Relaxed structures: Pbcn W2C(111) on Pbcn Mo2C(111)

1 cell of W2C(111) on 1 of Mo2C(111), with [10-1] along [10-1]; the film is strained by +0.3% and −0.1% in the plane and +0.1% along its normal. The learned potential PET-MAD placed the film on the substrate, for up to three pairs of terminations. DFT then relaxed up to 6 Å on each side of the interface, with the rest of the substrate held and the rest of the film rigid, and the same atoms of each slab alone.

The interface (32 C, 32 Mo and 32 W atoms), relaxed in r2SCAN+rVV10:
96
Lattice="7.0287 0 0 -3.1709 6.985 0 0 0 36" pbc="T T F"
Mo -0.17 2.314 6.54
C 0.022 0.194 6.55
Mo 2.11 0.304 6.715
C -1.489 3.854 6.682
Mo 5.05 0.101 7.15
C 3.545 1.608 7.294
Mo 4.08 5.192 7.317
C 1.997 5.015 7.361
Mo -0.072 5.028 7.691
Mo 2.075 2.986 7.884
Mo 4.972 2.689 8.393
Mo 0.218 0.824 8.714
Mo 3.099 0.556 9.231
Mo 2.129 5.606 9.506
C 1.654 2.014 9.686
C 0.052 5.465 9.704
Mo -2.04 5.305 9.892
Mo 0.214 3.433 10.273
C 5.165 3.28 10.443
C 3.583 6.79 10.473
Mo 3.092 3.183 10.688
Mo 5.301 1.25 10.964
Mo 1.189 0.937 11.452
Mo 0.185 6.069 11.713
Mo 3.12 5.781 12.248
Mo -1.714 3.824 12.487
C 4.816 0.203 12.728
C 3.236 3.703 12.712
Mo 1.151 3.578 12.919
Mo 3.379 1.676 13.261
C 1.295 1.554 13.476
C -0.286 5.04 13.479
Mo 6.241 1.431 13.7
Mo -1.732 6.487 13.987
Mo 1.192 6.137 14.492
Mo 3.359 4.302 14.75
Mo -0.744 4.015 15.248
Mo 1.453 2.089 15.501
C -0.623 1.965 15.739
C -2.206 5.455 15.735
Mo 4.333 1.802 15.959
Mo 3.419 6.927 16.285
C 2.886 3.263 16.515
C 1.32 6.734 16.498
Mo -0.78 6.642 16.785
Mo 1.437 4.699 17.073
Mo 4.37 4.394 17.474
Mo -0.42 2.62 17.74
W 2.42 2.139 18.223
W 4.618 0.375 18.482
W 0.535 0.07 18.932
W -0.427 5.099 19.221
C 6.107 1.496 19.453
C 4.51 4.999 19.47
W 2.418 4.842 19.697
W 4.68 2.958 20.025
C 2.593 2.822 20.235
C 1.001 6.309 20.234
W 0.508 2.68 20.466
W 2.714 0.775 20.723
W 5.633 0.467 21.242
W -2.394 5.626 21.482
W 0.535 5.275 21.996
W 2.764 3.36 22.278
C 0.673 3.22 22.49
C -0.917 6.725 22.491
W 5.608 3.11 22.711
W 0.829 1.202 23.064
C 5.76 1.087 23.266
C 4.186 4.579 23.263
W 3.675 0.953 23.492
W 2.715 6.001 23.724
W -1.383 5.706 24.27
W 0.785 3.854 24.507
W 3.71 3.531 25.043
W 5.913 1.605 25.292
C 3.823 1.496 25.533
C 2.242 4.992 25.497
W 1.73 1.371 25.724
W 0.833 6.457 26.091
C 0.298 2.786 26.289
C -1.268 6.327 26.294
W 3.674 6.17 26.496
W -1.148 4.245 26.725
W 1.742 3.962 27.28
W 4.044 2.088 27.59
W -0.128 1.771 28.103
W -1.146 6.768 28.336
C 5.436 3.175 28.678
W 1.716 6.573 28.694
C 3.809 6.761 28.691
W 3.956 4.684 28.843
W -0.114 4.447 29.223
C 3.483 0.939 29.346
W 2.156 2.487 29.423
C 1.953 4.582 29.496

The strained slab of Pbcn W2C(111) alone (16 C and 32 W atoms), relaxed in r2SCAN+rVV10:
48
Lattice="7.0287 0 0 -3.1709 6.985 0 0 0 25.6" pbc="T T F"
W 2.418 1.695 7.236
W 4.641 0.424 7.524
W 0.518 0.082 8.022
C 6.144 1.618 8.107
C 4.529 4.939 8.085
W -0.469 5.097 8.304
W 2.515 4.865 8.612
W 4.702 2.977 8.872
C 2.564 2.822 8.961
C 1.047 6.298 9.114
W 0.463 2.732 9.283
W 2.748 0.773 9.598
W 5.67 0.459 10.129
W -2.369 5.615 10.336
W 0.561 5.281 10.874
W 2.764 3.357 11.065
C 0.654 3.206 11.322
C -0.908 6.706 11.376
W 5.577 3.078 11.53
W 0.848 1.203 11.963
C 5.783 1.07 12.139
C 4.168 4.538 12.11
W 3.684 0.94 12.364
W 2.722 5.984 12.591
W -1.398 5.683 13.13
W 0.771 3.83 13.367
W 3.696 3.508 13.903
W 5.899 1.582 14.153
C 3.809 1.472 14.393
C 2.228 4.969 14.357
W 1.715 1.347 14.584
W 0.819 6.434 14.951
C 0.283 2.762 15.149
C -1.282 6.304 15.154
W 3.66 6.146 15.357
W -1.162 4.221 15.585
W 1.728 3.939 16.14
W 4.03 2.065 16.451
W -0.143 1.747 16.963
W -1.161 6.744 17.197
C 5.422 3.151 17.538
W 1.702 6.55 17.555
C 3.795 6.738 17.551
W 3.941 4.66 17.703
W -0.128 4.424 18.083
C 3.468 0.915 18.206
W 2.142 2.464 18.283
C 1.939 4.558 18.356

The interface (32 C, 32 Mo and 32 W atoms), relaxed in r2SCAN+rVV10:
96
Lattice="7.0287 0 0 -3.1709 6.985 0 0 0 38.4" pbc="T T F"
Mo 1.798 4.07 7.632
Mo 3.946 2.787 7.918
Mo -0.032 2.372 8.387
C 0.052 0.264 8.515
C -1.506 3.855 8.53
Mo 2.095 0.374 8.678
Mo 5.077 0.156 9.053
Mo 4.085 5.262 9.205
C 1.955 5.098 9.373
C 3.582 1.587 9.473
Mo -0.158 5.016 9.637
Mo 2.105 3.032 9.98
Mo 5.071 2.724 10.458
Mo 0.206 0.863 10.711
Mo 3.1 0.551 11.248
Mo 2.132 5.628 11.451
C 1.637 1.989 11.745
C 0.054 5.464 11.69
Mo -2.032 5.326 11.882
Mo 0.208 3.455 12.281
C 5.16 3.302 12.475
C 3.581 6.793 12.465
Mo 3.09 3.176 12.714
Mo 5.285 1.235 12.947
Mo 1.189 0.937 13.462
Mo 0.185 6.077 13.729
Mo 3.117 5.775 14.228
Mo -1.707 3.834 14.509
C 4.822 0.216 14.722
C 3.238 3.708 14.725
Mo 1.16 3.58 14.953
Mo 3.381 1.682 15.277
C 1.303 1.548 15.492
C -0.277 5.049 15.491
Mo 6.252 1.425 15.72
Mo -1.748 6.47 15.99
Mo 1.185 6.173 16.492
Mo 3.361 4.308 16.756
Mo -0.733 4.017 17.254
Mo 1.472 2.09 17.521
C -0.605 1.946 17.741
C -2.2 5.439 17.747
Mo 4.346 1.819 17.989
Mo 3.404 6.908 18.314
C 2.914 3.287 18.524
C 1.321 6.776 18.521
Mo -0.761 6.639 18.749
Mo 1.453 4.727 19.006
W 4.387 4.412 19.515
W -0.49 2.572 19.757
W 2.452 2.265 20.293
W 4.645 0.326 20.55
C 2.564 0.198 20.771
C 0.977 3.688 20.766
W 0.484 0.081 21.007
W -0.444 5.157 21.319
C 6.078 1.55 21.534
C 4.497 5.041 21.548
W 2.406 4.897 21.764
W 4.612 2.982 22.024
W 0.511 2.675 22.549
W 2.691 0.827 22.798
W 5.622 0.513 23.308
W -2.368 5.575 23.58
C 4.157 1.951 23.797
C 2.572 5.438 23.793
W 0.483 5.318 24.015
W 2.729 3.413 24.359
C 0.637 3.298 24.573
C -0.94 6.785 24.579
W 5.581 3.161 24.795
W 0.758 1.228 25.035
W 3.689 0.933 25.576
W 2.686 6.066 25.812
W -1.417 5.743 26.349
W 0.786 3.817 26.598
C 0.286 0.219 26.802
C -1.304 3.708 26.838
W 3.631 3.583 27.029
W 5.906 1.684 27.396
C 3.805 1.554 27.599
C 2.199 4.998 27.595
W 1.718 1.397 27.802
W 0.754 6.457 28.031
W 3.644 6.174 28.586
W -1.083 4.3 28.896
W 1.773 3.983 29.408
W 3.926 1.995 29.642
W -0.24 1.8 30
C 1.853 1.988 29.996
C 0.309 5.387 29.984
W -1.172 6.896 30.149
W 1.788 6.659 30.529
C 5.384 3.151 30.652
W 4.058 4.699 30.729
C 3.855 6.794 30.802

The interface (32 C, 32 Mo and 32 W atoms), relaxed in r2SCAN+rVV10:
96
Lattice="7.0287 0 0 -3.1709 6.985 0 0 0 38.4" pbc="T T F"
Mo 4.126 2.591 7.51
Mo -0.145 2.232 8.03
C 0.075 0.135 8.117
C -1.476 3.864 8.132
Mo 2.105 0.344 8.253
Mo 5.081 0.103 8.644
Mo 4.033 5.161 8.835
C 1.956 5.043 8.904
C 3.573 1.562 9.085
Mo -0.087 4.963 9.233
Mo 2.062 3.029 9.444
Mo 5.081 2.704 10.048
Mo 0.227 0.842 10.283
Mo 3.088 0.539 10.83
Mo 2.13 5.603 11.066
C 1.654 2.018 11.27
C 0.053 5.456 11.266
Mo -2.033 5.32 11.464
Mo 0.213 3.439 11.842
C 3.578 6.792 12.044
C 5.162 3.301 12.062
Mo 3.083 3.185 12.272
Mo 5.297 1.244 12.539
Mo 1.189 0.937 13.033
Mo 0.185 6.069 13.294
Mo 3.125 5.777 13.805
Mo -1.71 3.83 14.078
C 4.824 0.209 14.299
C 3.237 3.705 14.292
Mo 1.16 3.574 14.524
Mo 3.384 1.679 14.838
C 1.304 1.547 15.062
C -0.274 5.043 15.063
Mo 6.253 1.423 15.296
Mo -1.737 6.474 15.549
Mo 1.188 6.164 16.065
Mo 3.359 4.306 16.329
Mo -0.732 4.022 16.832
Mo 1.469 2.085 17.09
C -0.61 1.951 17.315
C -2.202 5.442 17.309
Mo 4.347 1.816 17.559
Mo 3.407 6.909 17.88
C 2.913 3.285 18.091
C 1.323 6.773 18.091
Mo -0.762 6.633 18.311
Mo 1.45 4.721 18.58
Mo 4.382 4.412 19.082
W -0.47 2.558 19.331
W 2.452 2.258 19.855
W 4.648 0.323 20.12
C 2.566 0.188 20.336
C 0.985 3.683 20.346
W 0.488 0.075 20.573
W -0.444 5.151 20.901
C 6.081 1.543 21.107
C 4.502 5.035 21.118
W 2.413 4.896 21.337
W 4.613 2.976 21.582
W 0.519 2.668 22.126
W 2.684 0.826 22.362
W 5.62 0.514 22.883
W -2.365 5.572 23.152
C 4.152 1.949 23.36
C 2.573 5.44 23.364
W 0.485 5.322 23.593
W 2.726 3.413 23.913
C 0.636 3.3 24.15
C -0.941 6.79 24.144
W 5.577 3.159 24.355
W 0.757 1.233 24.623
W 3.696 0.936 25.146
W 2.693 6.068 25.383
W -1.414 5.752 25.912
W 0.807 3.821 26.173
C 0.296 0.216 26.385
C -1.295 3.689 26.363
W 3.635 3.576 26.614
W 5.91 1.672 26.978
C 3.813 1.561 27.188
C 2.209 5.001 27.181
W 1.719 1.403 27.383
W 0.767 6.481 27.593
W 3.654 6.165 28.171
W -1.186 4.295 28.365
W 1.812 3.931 29.028
W 3.972 2.042 29.247
C 0.306 5.446 29.317
W -0.18 1.833 29.617
C 1.919 1.952 29.585
W -1.21 6.896 29.814
W 1.768 6.649 30.187
C 5.348 3.137 30.371
W 4.016 4.766 30.407
C 3.796 6.865 30.389
W -0.215 4.418 30.92

The strained slab of Pbcn W2C(111) alone (16 C and 32 W atoms), relaxed in r2SCAN+rVV10:
48
Lattice="7.0287 0 0 -3.1709 6.985 0 0 0 25.6" pbc="T T F"
W -0.397 2.509 7.139
C 2.594 0.04 7.642
C 1.061 3.792 7.646
W 2.419 2.153 7.669
W 4.632 0.241 7.881
W 0.562 0.001 8.215
C 4.479 4.941 8.486
W -0.454 5.091 8.491
C 6.115 1.461 8.703
W 2.433 4.846 8.86
W 4.601 2.931 9.033
W 0.565 2.625 9.671
W 2.688 0.777 9.892
W 5.594 0.464 10.439
W -2.376 5.537 10.66
C 4.152 1.945 10.87
C 2.554 5.379 10.887
W 0.458 5.255 11.101
W 2.736 3.374 11.5
C 0.642 3.247 11.693
C -0.951 6.725 11.684
W 5.562 3.112 11.9
W 0.763 1.186 12.158
W 3.689 0.89 12.681
W 2.686 6.023 12.918
W -1.421 5.707 13.447
W 0.8 3.776 13.708
C 0.289 0.171 13.92
C -1.302 3.644 13.898
W 3.628 3.53 14.149
W 5.903 1.626 14.513
C 3.806 1.515 14.723
C 2.202 4.955 14.716
W 1.712 1.358 14.918
W 0.76 6.436 15.128
W 3.647 6.12 15.706
W -1.193 4.25 15.9
W 1.805 3.886 16.563
W 3.965 1.997 16.782
C 0.299 5.401 16.852
C 1.912 1.907 17.12
W -0.187 1.788 17.152
W -1.217 6.85 17.349
W 1.761 6.604 17.722
C 5.341 3.092 17.906
W 4.009 4.721 17.942
C 3.789 6.82 17.924
W -0.222 4.373 18.455
